Relaxed structures: P-3m1 Pr2O3(0001) on P4mm BaTiO3(100)

6 cells of Pr2O3(0001) on 5 of BaTiO3(100), with [11-20] along [010]; the film is strained by +2.4% and +0.1% in the plane and −1.6% along its normal. The learned potential PET-MAD placed the film on the substrate, for up to three pairs of terminations. DFT then relaxed up to 6 Å on each side of the interface, with the rest of the substrate held and the rest of the film rigid, and the same atoms of each slab alone.

The interface (25 Ba, 129 O, 36 Pr and 25 Ti atoms), relaxed in r2SCAN+rVV10:
215
Lattice="3.9762 0 0 0 20.1895 0 0 0 50.4" pbc="T T F"
O 1.981 1.968 7.036
O 1.981 6.006 7.036
O 1.981 10.044 7.036
O 1.981 14.082 7.036
O 1.981 18.119 7.036
Ba 0.01 0.02 7.082
Ba 0.01 4.058 7.082
Ba 0.01 8.096 7.082
Ba 0.01 12.134 7.082
Ba 0.01 16.172 7.082
O 3.968 1.98 8.947
Ti 2.004 2.074 8.929
O 1.986 3.969 8.94
O 3.968 6.018 8.947
Ti 2.004 6.112 8.929
O 1.986 8.007 8.94
O 3.968 10.056 8.947
Ti 2.004 10.15 8.929
O 1.986 12.045 8.94
O 3.968 14.093 8.947
Ti 2.004 14.188 8.929
O 1.986 16.083 8.94
O 3.968 18.131 8.947
Ti 2.004 18.226 8.929
O 1.986 20.12 8.94
Ba 0.004 0.014 10.987
O 1.986 1.972 10.977
Ba 0.004 4.052 10.987
O 1.986 6.01 10.977
Ba 0.004 8.089 10.987
O 1.986 10.048 10.977
Ba 0.004 12.127 10.987
O 1.986 14.086 10.977
Ba 0.004 16.165 10.987
O 1.986 18.124 10.977
O 0 1.974 12.947
Ti 1.988 2.087 12.947
O 1.988 3.953 12.947
O 0 6.012 12.947
Ti 1.988 6.125 12.947
O 1.988 7.991 12.947
O 0 10.05 12.947
Ti 1.988 10.163 12.947
O 1.988 12.029 12.947
O 0 14.088 12.947
Ti 1.988 14.201 12.947
O 1.988 16.067 12.947
O 0 18.126 12.947
Ti 1.988 18.239 12.947
O 1.988 20.105 12.947
Ba 0 0.013 14.935
O 1.988 1.974 14.935
Ba 0 4.051 14.935
O 1.988 6.012 14.935
Ba 0 8.088 14.935
O 1.988 10.05 14.935
Ba 0 12.126 14.935
O 1.988 14.088 14.935
Ba 0 16.164 14.935
O 1.988 18.126 14.935
O 0 1.974 16.923
Ti 1.988 2.087 16.923
O 1.988 3.953 16.923
O 0 6.012 16.923
Ti 1.988 6.125 16.923
O 1.988 7.991 16.923
O 0 10.05 16.923
Ti 1.988 10.163 16.923
O 1.988 12.029 16.923
O 0 14.088 16.923
Ti 1.988 14.201 16.923
O 1.988 16.067 16.923
O 0 18.126 16.923
Ti 1.988 18.239 16.923
O 1.988 20.105 16.923
Ba 0 0.013 18.912
O 1.988 1.974 18.912
Ba 0 4.051 18.912
O 1.988 6.012 18.912
Ba 0 8.088 18.912
O 1.988 10.05 18.912
Ba 0 12.126 18.912
O 1.988 14.088 18.912
Ba 0 16.164 18.912
O 1.988 18.126 18.912
O 0.019 2.002 20.868
Ti 1.955 2.109 20.893
O 1.998 3.989 20.885
O 0.038 6.012 20.916
Ti 1.92 6.114 20.901
O 2.002 7.982 20.927
O 0.042 10.028 20.92
Ti 1.92 10.143 20.922
O 1.988 12.009 20.941
O 3.936 14.078 20.92
Ti 2.052 14.199 20.914
O 1.991 16.046 20.929
O 0.024 18.13 20.887
Ti 1.975 18.268 20.898
O 1.999 20.11 20.875
Ba 0.01 0.033 22.842
O 1.985 1.993 22.807
Ba 3.956 4.006 22.856
O 1.989 6.043 22.947
Ba 3.94 7.978 22.941
O 2.022 10.075 22.915
Ba 3.963 12.083 22.923
O 1.943 14.067 22.914
Ba 0.046 16.259 22.883
O 2.012 18.147 22.854
O 1.989 3.979 24.749
O 0.063 9.948 24.692
O 1.987 0.051 24.761
O 3.962 2.017 24.846
O 3.913 14.047 24.81
Ti 2.089 14.459 24.838
Ti 1.935 1.901 24.877
Ti 1.868 9.805 24.86
O 0.003 18.311 24.875
Ti 2.157 18.338 24.915
Ti 1.951 5.873 24.964
O 2.015 16.272 25.023
O 0.008 5.881 25.123
O 1.992 7.949 25.181
O 2.049 11.076 26.202
O 1.91 13.978 26.553
O 1.929 2.224 26.713
Pr 3.909 3.647 26.699
O 1.998 5.494 26.845
O 2.063 18.512 26.77
Pr 3.905 13.124 27.467
Pr 0.046 19.717 27.537
Pr 0.012 6.678 27.614
Pr 1.921 16.308 27.658
O 0.031 8.83 27.878
O 3.915 15.364 28.025
Pr 2.021 9.877 28.157
O 2.322 0.409 28.992
O 3.975 4.348 28.963
O 3.974 11.321 29.018
O 0.176 17.982 28.953
O 2.014 7.298 29.15
O 1.97 13.933 29.251
Pr 3.962 1.835 30.542
Pr 2.012 5.159 30.467
Pr 0.041 15.224 30.504
Pr 0.03 8.444 30.617
Pr 2.004 12.093 30.64
Pr 2.082 18.734 30.564
O 2.016 9.671 30.973
O 2.036 16.421 31.035
O 2.003 2.895 31.156
O 0.026 6.271 31.236
O 0.017 13.088 31.34
O 0.103 19.847 31.26
O 0.036 1.871 32.987
O 2.024 5.236 32.987
O 0.036 8.601 32.987
O 2.024 11.966 32.987
O 0.036 15.331 32.987
O 2.024 18.696 32.987
Pr 2.026 2.968 33.611
Pr 0.038 6.333 33.611
Pr 2.026 9.698 33.611
Pr 0.038 13.062 33.611
Pr 2.026 16.427 33.611
Pr 0.038 19.792 33.611
O 2.024 0.743 35.071
O 0.036 4.108 35.071
O 2.024 7.473 35.071
O 0.036 10.838 35.071
O 2.024 14.203 35.071
O 0.036 17.568 35.071
Pr 0.039 1.88 36.528
Pr 2.027 5.245 36.528
Pr 0.039 8.61 36.528
Pr 2.027 11.975 36.528
Pr 0.039 15.34 36.528
Pr 2.027 18.705 36.528
O 2.027 2.977 37.155
O 0.039 6.342 37.155
O 2.027 9.707 37.155
O 0.039 13.072 37.155
O 2.027 16.437 37.155
O 0.039 19.801 37.155
O 0.038 1.885 38.949
O 2.027 5.25 38.949
O 0.038 8.615 38.949
O 2.027 11.98 38.949
O 0.038 15.345 38.949
O 2.027 18.71 38.949
Pr 2.024 2.984 39.611
Pr 0.036 6.349 39.611
Pr 2.024 9.713 39.611
Pr 0.036 13.078 39.611
Pr 2.024 16.443 39.611
Pr 0.036 19.808 39.611
O 2.029 0.769 41.102
O 0.041 4.134 41.102
O 2.029 7.499 41.102
O 0.041 10.864 41.102
O 2.029 14.229 41.102
O 0.041 17.594 41.102
Pr 0.039 1.945 42.636
Pr 2.027 5.31 42.636
Pr 0.039 8.675 42.636
Pr 2.027 12.04 42.636
Pr 0.039 15.405 42.636
Pr 2.027 18.77 42.636
O 2.029 3.046 43.26
O 0.041 6.411 43.26
O 2.029 9.776 43.26
O 0.041 13.141 43.26
O 2.029 16.506 43.26
O 0.041 19.871 43.26

The strained slab of P-3m1 Pr2O3(0001) alone (54 O and 36 Pr atoms), relaxed in r2SCAN+rVV10:
90
Lattice="3.9762 0 0 0 20.1895 0 0 0 30.24" pbc="T T F"
O 0.059 1.809 7.072
O 2.048 5.174 7.073
O 0.06 8.539 7.072
O 2.047 11.904 7.073
O 0.06 15.269 7.072
O 2.05 18.634 7.073
Pr 2.047 2.902 7.68
Pr 0.06 6.267 7.68
Pr 2.049 9.632 7.68
Pr 0.059 12.997 7.68
Pr 2.047 16.361 7.68
Pr 0.063 19.727 7.68
O 2.045 0.725 9.178
O 0.061 4.09 9.178
O 2.048 7.455 9.178
O 0.058 10.82 9.178
O 2.047 14.185 9.178
O 0.062 17.55 9.178
Pr 0.06 1.879 10.636
Pr 2.048 5.244 10.636
Pr 0.06 8.609 10.637
Pr 2.048 11.973 10.636
Pr 0.06 15.339 10.637
Pr 2.047 18.703 10.636
O 2.048 2.975 11.266
O 0.06 6.34 11.266
O 2.048 9.705 11.266
O 0.06 13.07 11.266
O 2.049 16.435 11.266
O 0.06 19.8 11.266
O 0.059 1.89 13.038
O 2.047 5.255 13.038
O 0.059 8.62 13.038
O 2.047 11.985 13.038
O 0.059 15.35 13.038
O 2.047 18.714 13.038
Pr 2.049 2.986 13.662
Pr 0.061 6.351 13.662
Pr 2.049 9.716 13.662
Pr 0.061 13.081 13.662
Pr 2.049 16.446 13.662
Pr 0.061 19.811 13.662
O 2.047 0.762 15.122
O 0.059 4.127 15.122
O 2.047 7.492 15.122
O 0.059 10.856 15.122
O 2.047 14.221 15.122
O 0.059 17.586 15.122
Pr 0.062 1.899 16.578
Pr 2.05 5.263 16.578
Pr 0.062 8.628 16.578
Pr 2.05 11.993 16.578
Pr 0.062 15.358 16.578
Pr 2.05 18.723 16.578
O 2.05 2.995 17.206
O 0.062 6.36 17.206
O 2.05 9.725 17.206
O 0.062 13.09 17.206
O 2.05 16.455 17.206
O 0.062 19.82 17.206
O 0.061 1.904 19
O 2.05 5.269 19
O 0.061 8.633 19
O 2.05 11.999 19
O 0.061 15.363 19
O 2.05 18.728 19
Pr 2.047 3.002 19.662
Pr 0.059 6.367 19.662
Pr 2.047 9.732 19.662
Pr 0.059 13.097 19.662
Pr 2.047 16.462 19.662
Pr 0.059 19.827 19.662
O 2.052 0.787 21.153
O 0.064 4.152 21.153
O 2.052 7.517 21.153
O 0.064 10.882 21.153
O 2.052 14.247 21.153
O 0.064 17.612 21.153
Pr 0.062 1.964 22.686
Pr 2.05 5.329 22.686
Pr 0.062 8.693 22.686
Pr 2.05 12.058 22.686
Pr 0.062 15.423 22.686
Pr 2.05 18.788 22.686
O 2.052 3.065 23.31
O 0.064 6.43 23.31
O 2.052 9.794 23.31
O 0.064 13.159 23.31
O 2.052 16.524 23.31
O 0.064 19.889 23.31

The interface (25 Ba, 129 O, 36 Pr and 25 Ti atoms), relaxed in r2SCAN+rVV10:
215
Lattice="3.9762 0 0 0 20.1895 0 0 0 50.4" pbc="T T F"
O 0.096 1.929 6.729
O 0.096 5.967 6.729
O 0.096 10.005 6.729
O 0.096 14.043 6.729
O 0.096 18.081 6.729
O 2.035 3.887 6.751
O 2.035 7.925 6.751
O 2.035 11.963 6.751
O 2.035 16.001 6.751
O 2.035 20.039 6.751
Ti 1.912 2.096 6.861
Ti 1.912 6.134 6.861
Ti 1.912 10.172 6.861
Ti 1.912 14.21 6.861
Ti 1.912 18.248 6.861
Ba 3.957 0.009 8.662
O 2.011 1.966 8.741
Ba 3.957 4.047 8.662
O 2.011 6.004 8.741
Ba 3.957 8.085 8.662
O 2.011 10.042 8.741
Ba 3.957 12.122 8.662
O 2.011 14.08 8.741
Ba 3.957 16.16 8.662
O 2.011 18.118 8.741
O 0.048 1.962 10.729
Ti 1.919 2.101 10.746
O 2.007 3.935 10.731
O 0.048 6 10.729
Ti 1.919 6.139 10.746
O 2.007 7.973 10.731
O 0.048 10.038 10.729
Ti 1.919 10.177 10.746
O 2.007 12.011 10.731
O 0.048 14.076 10.729
Ti 1.919 14.215 10.746
O 2.007 16.049 10.731
O 0.048 18.114 10.729
Ti 1.919 18.253 10.746
O 2.007 20.087 10.731
Ba 0 0.013 12.715
O 1.988 1.974 12.715
Ba 0 4.051 12.715
O 1.988 6.012 12.715
Ba 0 8.088 12.715
O 1.988 10.05 12.715
Ba 0 12.126 12.715
O 1.988 14.088 12.715
Ba 0 16.164 12.715
O 1.988 18.126 12.715
O 0 1.974 14.703
Ti 1.988 2.087 14.703
O 1.988 3.953 14.703
O 0 6.012 14.703
Ti 1.988 6.125 14.703
O 1.988 7.991 14.703
O 0 10.05 14.703
Ti 1.988 10.163 14.703
O 1.988 12.029 14.703
O 0 14.088 14.703
Ti 1.988 14.201 14.703
O 1.988 16.067 14.703
O 0 18.126 14.703
Ti 1.988 18.239 14.703
O 1.988 20.105 14.703
Ba 0 0.013 16.691
O 1.988 1.974 16.691
Ba 0 4.051 16.691
O 1.988 6.012 16.691
Ba 0 8.088 16.691
O 1.988 10.05 16.691
Ba 0 12.126 16.691
O 1.988 14.088 16.691
Ba 0 16.164 16.691
O 1.988 18.126 16.691
O 0 1.974 18.679
Ti 1.988 2.087 18.679
O 1.988 3.953 18.679
O 0 6.012 18.679
Ti 1.988 6.125 18.679
O 1.988 7.991 18.679
O 0 10.05 18.679
Ti 1.988 10.163 18.679
O 1.988 12.029 18.679
O 0 14.088 18.679
Ti 1.988 14.201 18.679
O 1.988 16.067 18.679
O 0 18.126 18.679
Ti 1.988 18.239 18.679
O 1.988 20.105 18.679
O 1.981 1.939 20.637
Ba 0.002 4.065 20.65
O 1.975 6.023 20.642
Ba 0.005 8.082 20.65
O 1.971 14.115 20.649
Ba 0 0.065 20.663
O 2.011 10.068 20.662
Ba 0 12.108 20.651
Ba 0.001 16.084 20.657
O 1.995 18.121 20.707
O 3.958 1.976 22.648
Ti 1.98 18.153 22.567
Ti 2.006 2.093 22.719
O 1.977 3.971 22.672
O 3.944 6.048 22.659
Ti 2.033 6.123 22.716
O 1.997 8.061 22.712
O 0.058 10.076 22.684
Ti 1.952 10.125 22.714
O 1.996 12.102 22.672
Ti 2.022 14.126 22.729
O 3.933 14.101 22.67
O 1.992 16.13 22.683
O 1.995 20.021 22.717
O 0.024 18.105 22.75
O 1.961 1.948 24.558
Ba 0.072 4.037 24.592
O 1.936 6.006 24.556
Ba 3.964 8.115 24.621
O 2.092 10.136 24.609
Ba 3.959 12.124 24.577
O 1.898 14.13 24.618
Ba 0.055 16.135 24.567
Ba 3.908 20.16 24.563
O 2.085 18.029 25.117
O 0.656 9.552 27.211
O 3.102 12.901 27.16
O 2.991 20.148 27.172
O 0.787 3.254 27.292
O 0.478 16.413 27.283
Pr 2.437 17.788 27.383
O 2.893 6.442 27.455
Pr 1.151 14.117 27.727
Pr 2.635 10.673 27.798
Pr 1.023 0.938 27.942
Pr 2.771 4.202 28.1
Pr 0.9 7.44 28.157
O 1.102 11.933 29.342
O 1.074 19.006 29.273
O 2.78 2.059 29.442
O 2.501 15.154 29.397
O 0.874 5.306 29.537
O 2.722 8.706 29.456
Pr 0.881 16.493 30.785
Pr 2.842 19.872 30.847
Pr 0.863 9.88 30.915
Pr 2.77 13.196 30.874
Pr 0.833 3.079 30.956
Pr 2.822 6.464 30.971
O 2.842 17.606 31.447
O 0.86 0.818 31.517
O 0.83 7.574 31.52
O 0.791 14.276 31.541
O 2.823 4.199 31.556
O 2.85 10.922 31.561
O 0.837 3.099 33.307
O 2.825 6.464 33.307
O 0.837 9.829 33.307
O 2.825 13.194 33.307
O 0.837 16.559 33.307
O 2.825 19.924 33.307
Pr 0.839 0.831 33.931
Pr 2.827 4.195 33.931
Pr 0.839 7.56 33.931
Pr 2.827 10.925 33.931
Pr 0.839 14.29 33.931
Pr 2.827 17.655 33.931
O 2.825 1.971 35.392
O 0.837 5.336 35.392
O 2.825 8.701 35.392
O 0.837 12.066 35.392
O 2.825 15.431 35.392
O 0.837 18.795 35.392
Pr 0.84 3.108 36.848
Pr 2.828 6.473 36.848
Pr 0.84 9.838 36.848
Pr 2.828 13.203 36.848
Pr 0.84 16.567 36.848
Pr 2.828 19.932 36.848
O 0.841 0.84 37.476
O 2.829 4.205 37.476
O 0.841 7.569 37.476
O 2.829 10.934 37.476
O 0.841 14.299 37.476
O 2.829 17.664 37.476
O 0.84 3.113 39.27
O 2.828 6.478 39.27
O 0.84 9.843 39.27
O 2.828 13.208 39.27
O 0.84 16.573 39.27
O 2.828 19.938 39.27
Pr 0.837 0.846 39.932
Pr 2.825 4.211 39.932
Pr 0.837 7.576 39.932
Pr 2.825 10.941 39.932
Pr 0.837 14.306 39.932
Pr 2.825 17.671 39.932
O 2.831 1.997 41.423
O 0.843 5.362 41.423
O 2.831 8.726 41.423
O 0.843 12.091 41.423
O 2.831 15.456 41.423
O 0.843 18.821 41.423
Pr 0.84 3.173 42.956
Pr 2.828 6.538 42.956
Pr 0.84 9.903 42.956
Pr 2.828 13.268 42.956
Pr 0.84 16.632 42.956
Pr 2.828 19.997 42.956
O 0.842 0.909 43.58
O 2.83 4.274 43.58
O 0.842 7.639 43.58
O 2.83 11.004 43.58
O 0.842 14.369 43.58
O 2.83 17.734 43.58
